Relaxed structures from a DFT study of the etch step *Ti + *NH2 + HF(g) → *Ti-F + NH3(g) (HF turning NH2 into NH3; once the site has reacted with 1 HF) on TiN(111), with a full layer of NH in the places of the next N

They can include metastable forms and reference structures, such as a clean host or a free molecule. Learned potentials proposed many of the starting structures, and made any amorphous part.

A slab (FH13N48O12Ti48), relaxed in r2SCAN+rVV10 with the first 48 atoms held:
122
Lattice="10.3475 0 0 -5.1737 8.9612 0 0 0 25" pbc="T T F"
O 1.725 0 6
O 6.898 0 6
O -0.862 1.494 6
O 4.311 1.494 6
O 1.725 2.987 6
O 6.898 2.987 6
O -0.862 4.481 6
O 4.311 4.481 6
O -3.449 5.974 6
O 1.725 5.974 6
O -0.862 7.468 6
O 4.312 7.468 6
Ti 3.449 0 6.95
Ti 8.623 0 6.95
Ti 0.862 1.494 6.95
Ti 6.036 1.494 6.95
Ti -1.725 2.987 6.95
Ti 3.449 2.987 6.95
Ti 0.862 4.481 6.95
Ti 6.036 4.481 6.95
Ti -1.725 5.974 6.95
Ti 3.449 5.974 6.95
Ti -4.311 7.468 6.95
Ti 0.862 7.468 6.95
N 0 0 8.169
N 5.174 0 8.169
N 2.587 1.494 8.169
N 7.761 1.494 8.169
N 0 2.987 8.169
N 5.174 2.987 8.169
N -2.587 4.481 8.169
N 2.587 4.481 8.169
N 0 5.974 8.169
N 5.174 5.974 8.169
N -2.587 7.468 8.169
N 2.587 7.468 8.169
Ti 1.725 0 9.389
Ti 6.898 0 9.389
Ti -0.862 1.494 9.389
Ti 4.311 1.494 9.389
Ti 1.725 2.987 9.389
Ti 6.898 2.987 9.389
Ti -0.862 4.481 9.389
Ti 4.311 4.481 9.389
Ti -3.449 5.974 9.389
Ti 1.725 5.974 9.389
Ti -0.862 7.468 9.389
Ti 4.312 7.468 9.389
N 0.859 1.5 10.611
N 6.037 1.486 10.613
N -1.72 3.001 10.598
N 3.454 2.974 10.597
N 0.863 4.488 10.613
N 6.033 4.475 10.611
N -1.72 5.978 10.616
N 3.445 5.976 10.614
N 0.867 7.468 10.611
N 6.023 7.467 10.6
N -1.72 8.957 10.616
N 3.446 8.96 10.614
Ti 2.591 1.489 11.837
Ti 7.781 1.532 11.799
Ti -0.013 3.013 11.84
Ti 5.162 2.964 11.839
Ti 2.608 4.442 11.8
Ti -2.583 4.487 11.837
Ti 5.174 5.976 11.839
Ti -2.631 7.469 11.81
Ti 5.174 8.957 11.838
Ti 0.026 6.022 11.887
Ti 2.551 7.469 11.889
Ti 0.027 8.914 11.887
N 6.914 0.03 13.031
N 4.313 1.474 13.049
N 9.479 1.499 13.045
N 1.729 2.99 13.046
N 6.902 2.984 13.046
N -0.861 4.5 13.049
N 4.305 4.476 13.047
N 1.741 5.944 13.03
N -0.883 7.468 13.035
N 4.294 7.468 13.043
N -3.444 5.988 13.058
N -3.444 8.948 13.058
Ti 8.584 0.018 14.233
Ti 6.073 1.471 14.238
Ti 0.899 4.504 14.238
Ti -1.681 5.978 14.195
Ti 3.409 5.96 14.234
Ti -1.679 8.958 14.195
Ti 0.867 1.492 14.269
Ti -1.711 2.998 14.3
Ti 3.464 2.98 14.299
Ti 6.038 4.484 14.27
Ti 5.949 7.47 14.274
N 10.327 0.01 15.34
N 2.59 1.464 15.35
N 0.009 2.99 15.344
N 5.183 2.985 15.345
N 5.153 5.966 15.34
N 7.767 1.513 15.351
N -2.584 4.51 15.35
N 2.593 4.463 15.351
N 5.123 0.085 15.517
N -0.05 5.89 15.517
N 2.686 7.469 15.518
N -2.704 7.466 15.551
Ti 0.866 7.468 16.069
H -2.669 6.659 16.17
H -2.66 8.271 16.174
H 4.84 0.629 16.334
H -0.333 5.347 16.334
H 3.294 7.47 16.339
H -0.023 0.073 16.353
H 7.771 1.486 16.365
H 2.572 1.569 16.361
H 0.072 2.949 16.356
H 5.249 3.021 16.357
H 7.744 4.402 16.361
H 2.593 4.486 16.365
H 5.152 5.905 16.353
F 0.864 7.469 17.856

A slab (F2H14N48O12Ti48), relaxed in r2SCAN+rVV10 with the first 48 atoms held:
124
Lattice="10.3475 0 0 -5.1737 8.9612 0 0 0 25" pbc="T T F"
O 1.725 0 6
O 6.898 0 6
O -0.862 1.494 6
O 4.311 1.494 6
O 1.725 2.987 6
O 6.898 2.987 6
O -0.862 4.481 6
O 4.311 4.481 6
O -3.449 5.974 6
O 1.725 5.974 6
O -0.862 7.468 6
O 4.312 7.468 6
Ti 3.449 0 6.95
Ti 8.623 0 6.95
Ti 0.862 1.494 6.95
Ti 6.036 1.494 6.95
Ti -1.725 2.987 6.95
Ti 3.449 2.987 6.95
Ti 0.862 4.481 6.95
Ti 6.036 4.481 6.95
Ti -1.725 5.974 6.95
Ti 3.449 5.974 6.95
Ti -4.311 7.468 6.95
Ti 0.862 7.468 6.95
N 0 0 8.169
N 5.174 0 8.169
N 2.587 1.494 8.169
N 7.761 1.494 8.169
N 0 2.987 8.169
N 5.174 2.987 8.169
N -2.587 4.481 8.169
N 2.587 4.481 8.169
N 0 5.974 8.169
N 5.174 5.974 8.169
N -2.587 7.468 8.169
N 2.587 7.468 8.169
Ti 1.725 0 9.389
Ti 6.898 0 9.389
Ti -0.862 1.494 9.389
Ti 4.311 1.494 9.389
Ti 1.725 2.987 9.389
Ti 6.898 2.987 9.389
Ti -0.862 4.481 9.389
Ti 4.311 4.481 9.389
Ti -3.449 5.974 9.389
Ti 1.725 5.974 9.389
Ti -0.862 7.468 9.389
Ti 4.312 7.468 9.389
N 0.859 1.499 10.611
N 6.037 1.486 10.613
N -1.719 3 10.598
N 3.454 2.975 10.598
N 0.864 4.488 10.614
N 6.034 4.476 10.613
N -1.72 5.978 10.615
N 3.446 5.976 10.614
N 0.868 7.467 10.612
N 6.023 7.468 10.601
N -1.72 8.957 10.615
N 3.445 8.96 10.614
Ti 2.59 1.489 11.835
Ti 7.78 1.531 11.8
Ti -0.012 3.011 11.841
Ti 5.162 2.965 11.838
Ti 2.609 4.443 11.802
Ti -2.581 4.486 11.837
Ti 5.174 5.979 11.843
Ti -2.63 7.467 11.808
Ti 5.172 8.957 11.84
Ti 0.027 6.02 11.888
Ti 2.553 7.468 11.892
Ti 0.026 8.914 11.886
N 6.913 0.029 13.032
N 4.311 1.474 13.047
N 9.479 1.498 13.047
N 1.73 2.989 13.047
N 6.903 2.986 13.046
N -0.859 4.498 13.048
N 4.306 4.476 13.049
N 1.741 5.946 13.032
N -0.883 7.466 13.032
N 4.295 7.469 13.048
N -3.444 5.988 13.059
N -3.447 8.948 13.054
Ti 8.586 0.021 14.236
Ti 6.073 1.474 14.234
Ti 0.901 4.502 14.237
Ti -1.68 5.98 14.194
Ti 3.411 5.959 14.237
Ti -1.688 8.954 14.188
Ti 0.869 1.494 14.273
Ti -1.711 3 14.301
Ti 3.462 2.976 14.304
Ti 6.037 4.484 14.273
Ti 5.952 7.477 14.279
N 10.327 0.012 15.344
N 2.593 1.464 15.346
N 0.008 2.992 15.344
N 5.183 2.984 15.344
N 5.156 5.968 15.342
N 7.766 1.514 15.351
N -2.583 4.509 15.351
N 2.594 4.463 15.351
N 5.122 0.088 15.498
N -0.046 5.89 15.513
N -2.695 7.461 15.55
N 2.683 7.469 15.532
Ti 0.857 7.476 16.038
H -2.719 6.615 16.119
H -2.572 8.204 16.237
H 4.796 0.604 16.318
H -0.337 5.354 16.332
H 3.298 7.476 16.348
H 0.007 0.071 16.357
H 2.592 1.499 16.362
H 7.768 1.498 16.365
H 0.079 2.944 16.356
H 5.24 3.005 16.358
H 7.746 4.401 16.362
H 2.599 4.469 16.366
H 5.154 5.907 16.356
F 0.708 7.542 17.866
H -0.67 8.284 18.277
F -1.489 8.758 18.302

A slab (F2H14N48O12Ti48), relaxed in r2SCAN+rVV10 with the first 48 atoms held:
124
Lattice="10.3475 0 0 -5.1737 8.9612 0 0 0 25" pbc="T T F"
O 1.725 0 6
O 6.898 0 6
O -0.862 1.494 6
O 4.311 1.494 6
O 1.725 2.987 6
O 6.898 2.987 6
O -0.862 4.481 6
O 4.311 4.481 6
O -3.449 5.974 6
O 1.725 5.974 6
O -0.862 7.468 6
O 4.312 7.468 6
Ti 3.449 0 6.95
Ti 8.623 0 6.95
Ti 0.862 1.494 6.95
Ti 6.036 1.494 6.95
Ti -1.725 2.987 6.95
Ti 3.449 2.987 6.95
Ti 0.862 4.481 6.95
Ti 6.036 4.481 6.95
Ti -1.725 5.974 6.95
Ti 3.449 5.974 6.95
Ti -4.311 7.468 6.95
Ti 0.862 7.468 6.95
N 0 0 8.169
N 5.174 0 8.169
N 2.587 1.494 8.169
N 7.761 1.494 8.169
N 0 2.987 8.169
N 5.174 2.987 8.169
N -2.587 4.481 8.169
N 2.587 4.481 8.169
N 0 5.974 8.169
N 5.174 5.974 8.169
N -2.587 7.468 8.169
N 2.587 7.468 8.169
Ti 1.725 0 9.389
Ti 6.898 0 9.389
Ti -0.862 1.494 9.389
Ti 4.311 1.494 9.389
Ti 1.725 2.987 9.389
Ti 6.898 2.987 9.389
Ti -0.862 4.481 9.389
Ti 4.311 4.481 9.389
Ti -3.449 5.974 9.389
Ti 1.725 5.974 9.389
Ti -0.862 7.468 9.389
Ti 4.312 7.468 9.389
N 0.859 1.5 10.612
N 6.037 1.485 10.613
N -1.72 3 10.598
N 3.454 2.974 10.598
N 0.863 4.489 10.613
N 6.033 4.475 10.612
N -1.721 5.979 10.616
N 3.446 5.976 10.614
N 0.868 7.468 10.612
N 6.023 7.468 10.601
N -1.721 8.957 10.616
N 3.446 8.96 10.614
Ti 2.59 1.488 11.838
Ti 7.78 1.532 11.798
Ti -0.014 3.016 11.839
Ti 5.16 2.959 11.839
Ti 2.607 4.443 11.798
Ti -2.584 4.487 11.838
Ti 5.176 5.977 11.841
Ti -2.631 7.469 11.812
Ti -5.172 8.958 11.84
Ti 0.026 6.023 11.888
Ti 2.553 7.468 11.89
Ti 0.027 8.913 11.887
N 6.914 0.03 13.03
N 4.314 1.475 13.048
N 9.478 1.499 13.044
N 1.728 2.992 13.046
N 6.902 2.983 13.046
N -0.86 4.498 13.048
N 4.305 4.475 13.045
N 1.741 5.944 13.03
N -0.885 7.468 13.037
N 4.301 7.468 13.047
N -3.445 5.989 13.061
N -3.445 8.947 13.061
Ti 3.492 0.008 14.187
Ti 8.582 0.014 14.232
Ti 6.072 1.47 14.239
Ti 0.898 4.506 14.24
Ti -1.683 5.967 14.187
Ti 3.408 5.962 14.232
Ti 0.868 1.492 14.269
Ti -1.71 2.993 14.304
Ti 3.464 2.983 14.303
Ti 6.04 4.484 14.269
Ti 5.949 7.469 14.288
N 10.324 0.015 15.338
N 2.591 1.466 15.348
N 0.009 2.988 15.344
N 5.183 2.986 15.344
N -2.583 4.508 15.348
N 5.15 5.96 15.338
N 7.767 1.51 15.352
N 2.593 4.465 15.352
N 5.117 0.082 15.518
N -0.056 5.894 15.518
N 2.696 7.468 15.521
N -2.716 7.466 15.623
Ti 0.873 7.468 16.068
H -2.467 6.657 16.193
H -2.459 8.273 16.194
H 10.271 0.117 16.347
H 4.857 0.634 16.337
H -0.317 5.342 16.336
H 5.098 5.86 16.347
H 3.299 7.468 16.347
H 7.773 1.486 16.366
H 2.555 1.56 16.359
H 0.076 2.947 16.356
H 5.248 3.026 16.357
H 7.729 4.415 16.36
H 2.601 4.491 16.366
H -4.072 7.471 16.952
F 0.859 7.468 17.847
F 5.917 7.47 17.831

A slab (F2H14N48O12Ti48), relaxed in r2SCAN+rVV10 with the first 48 atoms held:
124
Lattice="10.3475 0 0 -5.1737 8.9612 0 0 0 25" pbc="T T F"
O 1.725 0 6
O 6.898 0 6
O -0.862 1.494 6
O 4.311 1.494 6
O 1.725 2.987 6
O 6.898 2.987 6
O -0.862 4.481 6
O 4.311 4.481 6
O -3.449 5.974 6
O 1.725 5.974 6
O -0.862 7.468 6
O 4.312 7.468 6
Ti 3.449 0 6.95
Ti 8.623 0 6.95
Ti 0.862 1.494 6.95
Ti 6.036 1.494 6.95
Ti -1.725 2.987 6.95
Ti 3.449 2.987 6.95
Ti 0.862 4.481 6.95
Ti 6.036 4.481 6.95
Ti -1.725 5.974 6.95
Ti 3.449 5.974 6.95
Ti -4.311 7.468 6.95
Ti 0.862 7.468 6.95
N 0 0 8.169
N 5.174 0 8.169
N 2.587 1.494 8.169
N 7.761 1.494 8.169
N 0 2.987 8.169
N 5.174 2.987 8.169
N -2.587 4.481 8.169
N 2.587 4.481 8.169
N 0 5.974 8.169
N 5.174 5.974 8.169
N -2.587 7.468 8.169
N 2.587 7.468 8.169
Ti 1.725 0 9.389
Ti 6.898 0 9.389
Ti -0.862 1.494 9.389
Ti 4.311 1.494 9.389
Ti 1.725 2.987 9.389
Ti 6.898 2.987 9.389
Ti -0.862 4.481 9.389
Ti 4.311 4.481 9.389
Ti -3.449 5.974 9.389
Ti 1.725 5.974 9.389
Ti -0.862 7.468 9.389
Ti 4.312 7.468 9.389
N 8.618 -0.001 10.612
N 0.859 1.502 10.608
N 6.036 1.484 10.614
N -1.72 3.002 10.599
N 3.454 2.975 10.597
N 0.862 4.491 10.615
N 6.035 4.473 10.612
N -1.718 5.977 10.619
N 3.446 5.976 10.612
N 0.868 7.466 10.616
N 6.025 7.467 10.598
N -1.719 8.956 10.616
Ti 0.004 0.002 11.827
Ti 2.587 1.488 11.835
Ti 7.781 1.532 11.799
Ti -0.011 3.013 11.837
Ti 5.159 2.959 11.84
Ti 2.609 4.444 11.797
Ti -2.58 4.491 11.846
Ti 5.176 5.973 11.83
Ti -2.628 7.464 11.81
Ti 0.022 6.024 11.901
Ti 2.558 7.468 11.892
Ti 0.027 8.912 11.891
N 6.914 0.028 13.032
N 4.31 1.475 13.048
N 9.48 1.498 13.043
N 1.729 2.992 13.044
N 6.901 2.98 13.047
N 4.308 4.476 13.046
N 1.744 5.945 13.032
N -0.896 7.468 13.047
N 4.304 7.47 13.038
N -3.45 8.955 13.049
N -0.859 4.497 13.056
N -3.44 5.986 13.061
Ti 3.471 0.022 14.181
Ti 8.585 0.017 14.235
Ti 6.07 1.464 14.241
Ti 0.9 4.508 14.239
Ti -1.686 5.978 14.245
Ti 3.415 5.958 14.229
Ti 5.942 7.48 14.221
Ti 0.861 1.494 14.271
Ti -1.713 3 14.304
Ti 3.463 2.982 14.306
Ti 6.042 4.485 14.272
N 10.343 0.002 15.337
N 2.587 1.477 15.345
N 0.009 2.987 15.341
N 5.182 2.983 15.343
N -2.585 4.477 15.34
N 5.18 5.98 15.346
N 7.764 1.501 15.351
N 2.602 4.469 15.351
N 5.094 0.068 15.52
N -0.02 5.883 15.521
N 2.706 7.469 15.507
N -2.595 7.371 15.651
H -3.462 7.103 16.13
Ti 0.887 7.469 16.067
H -2.231 8.143 16.212
H -0.027 0.072 16.349
H 4.868 0.64 16.336
H 5.073 5.86 16.349
H 3.301 7.478 16.337
H 2.542 1.525 16.358
H 7.777 1.508 16.365
H 0.06 2.971 16.355
H 5.246 3.016 16.355
H 2.584 4.487 16.365
H 7.736 4.472 16.355
H -0.303 5.377 16.363
H -2.039 6.388 17.004
F 0.948 7.51 17.841
F -1.902 5.968 17.854

A slab (F2H14N48O12Ti48), relaxed in r2SCAN+rVV10 with the first 48 atoms held:
124
Lattice="10.3475 0 0 -5.1737 8.9612 0 0 0 25" pbc="T T F"
O 1.725 0 6
O 6.898 0 6
O -0.862 1.494 6
O 4.311 1.494 6
O 1.725 2.987 6
O 6.898 2.987 6
O -0.862 4.481 6
O 4.311 4.481 6
O -3.449 5.974 6
O 1.725 5.974 6
O -0.862 7.468 6
O 4.312 7.468 6
Ti 3.449 0 6.95
Ti 8.623 0 6.95
Ti 0.862 1.494 6.95
Ti 6.036 1.494 6.95
Ti -1.725 2.987 6.95
Ti 3.449 2.987 6.95
Ti 0.862 4.481 6.95
Ti 6.036 4.481 6.95
Ti -1.725 5.974 6.95
Ti 3.449 5.974 6.95
Ti -4.311 7.468 6.95
Ti 0.862 7.468 6.95
N 0 0 8.169
N 5.174 0 8.169
N 2.587 1.494 8.169
N 7.761 1.494 8.169
N 0 2.987 8.169
N 5.174 2.987 8.169
N -2.587 4.481 8.169
N 2.587 4.481 8.169
N 0 5.974 8.169
N 5.174 5.974 8.169
N -2.587 7.468 8.169
N 2.587 7.468 8.169
Ti 1.725 0 9.389
Ti 6.898 0 9.389
Ti -0.862 1.494 9.389
Ti 4.311 1.494 9.389
Ti 1.725 2.987 9.389
Ti 6.898 2.987 9.389
Ti -0.862 4.481 9.389
Ti 4.311 4.481 9.389
Ti -3.449 5.974 9.389
Ti 1.725 5.974 9.389
Ti -0.862 7.468 9.389
Ti 4.312 7.468 9.389
N 0.859 1.499 10.612
N 6.038 1.486 10.613
N -1.72 3 10.597
N 3.454 2.975 10.598
N 0.863 4.488 10.613
N 6.033 4.476 10.612
N -1.72 5.978 10.614
N 3.445 5.976 10.614
N 0.868 7.468 10.611
N 6.023 7.468 10.6
N -1.72 8.958 10.614
N 3.446 8.96 10.614
Ti 2.592 1.489 11.837
Ti 7.782 1.531 11.801
Ti -0.012 3.011 11.839
Ti 5.162 2.964 11.839
Ti 2.607 4.443 11.8
Ti -2.583 4.486 11.835
Ti 5.173 5.978 11.84
Ti -2.63 7.47 11.806
Ti 5.174 8.956 11.84
Ti 0.026 6.022 11.886
Ti 2.552 7.468 11.891
Ti 0.027 8.916 11.885
N 6.914 0.028 13.033
N 4.314 1.474 13.048
N 9.48 1.498 13.047
N 1.729 2.988 13.045
N 6.903 2.986 13.046
N -0.862 4.5 13.047
N 4.306 4.476 13.047
N 1.74 5.945 13.032
N -0.883 7.47 13.032
N 4.294 7.468 13.047
N -3.446 5.987 13.054
N -3.444 8.948 13.058
Ti 8.587 0.019 14.236
Ti 6.075 1.474 14.236
Ti 0.9 4.501 14.236
Ti -1.687 5.983 14.188
Ti 3.412 5.956 14.236
Ti -1.68 8.956 14.194
Ti 0.866 1.492 14.271
Ti -1.712 3.002 14.304
Ti 3.464 2.977 14.299
Ti 6.039 4.483 14.274
Ti 5.952 7.465 14.278
N 10.33 0.008 15.343
N 2.591 1.464 15.35
N 0.009 2.991 15.344
N 5.183 2.983 15.344
N -2.581 4.511 15.347
N 5.153 5.964 15.342
N 7.768 1.512 15.351
N 2.592 4.461 15.35
N 5.127 0.086 15.514
N -0.05 5.889 15.5
N -2.697 7.468 15.547
N 2.684 7.468 15.53
Ti 0.859 7.462 16.038
H -2.682 8.299 16.138
H -2.604 6.706 16.218
H 4.837 0.625 16.332
H -0.378 5.379 16.323
H 3.296 7.463 16.348
H -0.016 0.07 16.356
H 7.775 1.504 16.365
H 2.566 1.566 16.361
H 0.065 2.967 16.357
H 5.253 3.026 16.356
H 2.597 4.477 16.365
H 7.76 4.466 16.363
H 5.181 5.909 16.355
F 0.728 7.403 17.866
F -1.537 6.315 18.317
H -0.689 6.731 18.293

A slab (F2H11N47O12Ti48), relaxed in r2SCAN+rVV10 with the first 48 atoms held:
120
Lattice="10.3475 0 0 -5.1737 8.9612 0 0 0 25" pbc="T T F"
O 1.725 0 6
O 6.898 0 6
O -0.862 1.494 6
O 4.312 1.494 6
O 1.725 2.987 6
O 6.898 2.987 6
O -0.862 4.481 6
O 4.312 4.481 6
O -3.449 5.974 6
O 1.725 5.974 6
O -0.862 7.468 6
O 4.312 7.468 6
Ti 3.449 0 6.95
Ti 8.623 0 6.95
Ti 0.862 1.494 6.95
Ti 6.036 1.494 6.95
Ti -1.725 2.987 6.95
Ti 3.449 2.987 6.95
Ti 0.862 4.481 6.95
Ti 6.036 4.481 6.95
Ti -1.725 5.974 6.95
Ti 3.449 5.974 6.95
Ti -4.312 7.468 6.95
Ti 0.862 7.468 6.95
N 0 0 8.17
N 5.174 0 8.17
N 2.587 1.494 8.17
N 7.761 1.494 8.17
N 0 2.987 8.17
N 5.174 2.987 8.17
N -2.587 4.481 8.17
N 2.587 4.481 8.17
N 0 5.974 8.17
N 5.174 5.974 8.17
N -2.587 7.468 8.17
N 2.587 7.468 8.17
Ti 1.725 0 9.389
Ti 6.898 0 9.389
Ti -0.862 1.494 9.389
Ti 4.312 1.494 9.389
Ti 1.725 2.987 9.389
Ti 6.898 2.987 9.389
Ti -0.862 4.481 9.389
Ti 4.312 4.481 9.389
Ti -3.449 5.974 9.389
Ti 1.725 5.974 9.389
Ti -0.862 7.468 9.389
Ti 4.312 7.468 9.389
N 8.617 -0.001 10.614
N 0.858 1.502 10.612
N 6.039 1.487 10.615
N -1.718 2.997 10.598
N 3.455 2.978 10.597
N 0.864 4.488 10.615
N 6.033 4.473 10.611
N -1.718 5.975 10.616
N 3.444 5.976 10.614
N 0.871 7.468 10.614
N 6.022 7.468 10.599
N -1.718 8.96 10.615
Ti 0 0.004 11.825
Ti 2.588 1.495 11.831
Ti 7.783 1.531 11.806
Ti 5.158 2.958 11.849
Ti 2.609 4.442 11.807
Ti -2.586 4.481 11.831
Ti 5.174 5.969 11.827
Ti -2.627 7.469 11.802
Ti -0.017 3.019 11.85
Ti 0.036 6.023 11.886
Ti 2.563 7.469 11.899
Ti 0.037 8.914 11.886
N 6.915 0.029 13.038
N 1.742 5.945 13.037
N -3.445 5.986 13.049
N -0.894 7.468 13.033
N -3.445 8.95 13.049
N 4.311 1.477 13.051
N 9.479 1.497 13.051
N 1.729 2.993 13.051
N 6.903 2.982 13.051
N -0.863 4.497 13.051
N 4.305 4.478 13.052
N 4.309 7.468 13.051
Ti 3.493 0.031 14.181
Ti 8.58 0.019 14.241
Ti 6.071 1.47 14.245
Ti 0.897 4.506 14.244
Ti -1.683 5.944 14.181
Ti 3.405 5.958 14.241
Ti 5.92 7.469 14.243
Ti 0.867 1.491 14.271
Ti -1.715 2.991 14.315
Ti 3.459 2.987 14.314
Ti 6.038 4.485 14.272
N 2.591 1.462 15.339
N 0.008 2.989 15.347
N 5.182 2.987 15.348
N -2.583 4.512 15.339
N 5.183 5.985 15.343
F -2.61 7.468 15.328
N -5.164 8.952 15.343
N 7.765 1.505 15.364
N 2.591 4.471 15.363
N 5.094 0.069 15.518
N -0.08 5.906 15.517
N 2.684 7.469 15.517
Ti 0.859 7.468 16.073
H 4.795 0.599 16.338
H -0.379 5.376 16.338
H 3.282 7.47 16.345
H 0.009 0.028 16.358
H 2.562 1.414 16.352
H 7.766 1.492 16.378
H 0.077 2.949 16.359
H 5.252 3.02 16.36
H 2.589 4.48 16.378
H -2.618 4.558 16.352
H 5.178 5.945 16.358
F 0.89 7.47 17.856

A slab (F2H11N47O12Ti48), relaxed in r2SCAN+rVV10 with the first 48 atoms held:
120
Lattice="10.3475 0 0 -5.1737 8.9612 0 0 0 25" pbc="T T F"
O 1.72 0 6
O 6.9 0 6
O -0.86 1.49 6
O 4.31 1.49 6
O 1.72 2.99 6
O 6.9 2.99 6
O -0.86 4.48 6
O 4.31 4.48 6
O 1.72 5.97 6
O 6.897 5.97 6
O -0.86 7.47 6
O 4.31 7.47 6
Ti 3.45 0 6.95
Ti 8.62 0 6.95
Ti 0.86 1.49 6.95
Ti 6.04 1.49 6.95
Ti -1.72 2.99 6.95
Ti 3.45 2.99 6.95
Ti 0.86 4.48 6.95
Ti 6.04 4.48 6.95
Ti -1.72 5.97 6.95
Ti 3.45 5.97 6.95
Ti -4.31 7.47 6.95
Ti 0.86 7.47 6.95
N 0 0 8.17
N 5.17 0 8.17
N 2.59 1.49 8.17
N 7.76 1.49 8.17
N 0 2.99 8.17
N 5.17 2.99 8.17
N 2.59 4.48 8.17
N 7.757 4.48 8.17
N 0 5.97 8.17
N 5.17 5.97 8.17
N -2.59 7.47 8.17
N 2.59 7.47 8.17
Ti 1.72 0 9.39
Ti 6.9 0 9.39
Ti -0.86 1.49 9.39
Ti 4.31 1.49 9.39
Ti 1.72 2.99 9.39
Ti 6.9 2.99 9.39
Ti -0.86 4.48 9.39
Ti 4.31 4.48 9.39
Ti 1.72 5.97 9.39
Ti 6.897 5.97 9.39
Ti -0.86 7.47 9.39
Ti 4.31 7.47 9.39
N 0.858 1.502 10.611
N 6.039 1.486 10.614
N -1.719 2.997 10.597
N 3.453 2.977 10.597
N 0.864 4.487 10.616
N 6.032 4.472 10.61
N -1.718 5.976 10.615
N 3.442 5.975 10.614
N 0.871 7.468 10.613
N 6.021 7.467 10.598
N -1.719 8.959 10.615
N 3.443 8.959 10.614
Ti -0.002 0.003 11.827
Ti 2.588 1.494 11.83
Ti 7.781 1.53 11.805
Ti -0.018 3.017 11.849
Ti 5.159 2.957 11.847
Ti 2.608 4.442 11.808
Ti -2.586 4.481 11.831
Ti 5.173 5.968 11.826
Ti -2.627 7.47 11.8
Ti 0.034 6.022 11.886
Ti 2.564 7.467 11.899
Ti 0.035 8.915 11.886
N 6.915 0.029 13.037
N 1.741 5.944 13.037
N -3.446 5.985 13.048
N -0.896 7.468 13.033
N -3.446 8.95 13.049
N 4.311 1.476 13.05
N 9.478 1.495 13.051
N 1.728 2.992 13.051
N 6.902 2.982 13.051
N -0.863 4.497 13.051
N 4.305 4.478 13.052
N 4.308 7.467 13.051
Ti 3.491 0.03 14.182
Ti 8.58 0.02 14.242
Ti 6.071 1.469 14.244
Ti 0.897 4.505 14.247
Ti -1.685 5.944 14.181
Ti 3.404 5.957 14.243
Ti 5.92 7.468 14.241
Ti 0.866 1.491 14.272
Ti -1.717 2.992 14.312
Ti 3.458 2.984 14.31
Ti 6.035 4.483 14.274
N 2.59 1.462 15.338
N 0.007 2.989 15.346
N 5.181 2.986 15.347
N -2.584 4.512 15.338
N 5.182 5.984 15.343
F -2.61 7.467 15.33
N -5.165 8.951 15.343
N 7.764 1.504 15.363
N 2.59 4.47 15.363
N 5.093 0.069 15.517
N -0.082 5.906 15.517
N 2.684 7.468 15.516
Ti 0.859 7.467 16.072
H 4.794 0.599 16.338
H -0.38 5.376 16.337
H 3.28 7.469 16.346
H 0.011 0.025 16.357
H 2.559 1.413 16.352
H 7.766 1.497 16.377
H 0.075 2.95 16.359
H 5.252 3.018 16.36
H 2.594 4.476 16.377
H -2.617 4.56 16.352
H 5.181 5.948 16.358
F 0.888 7.467 17.855
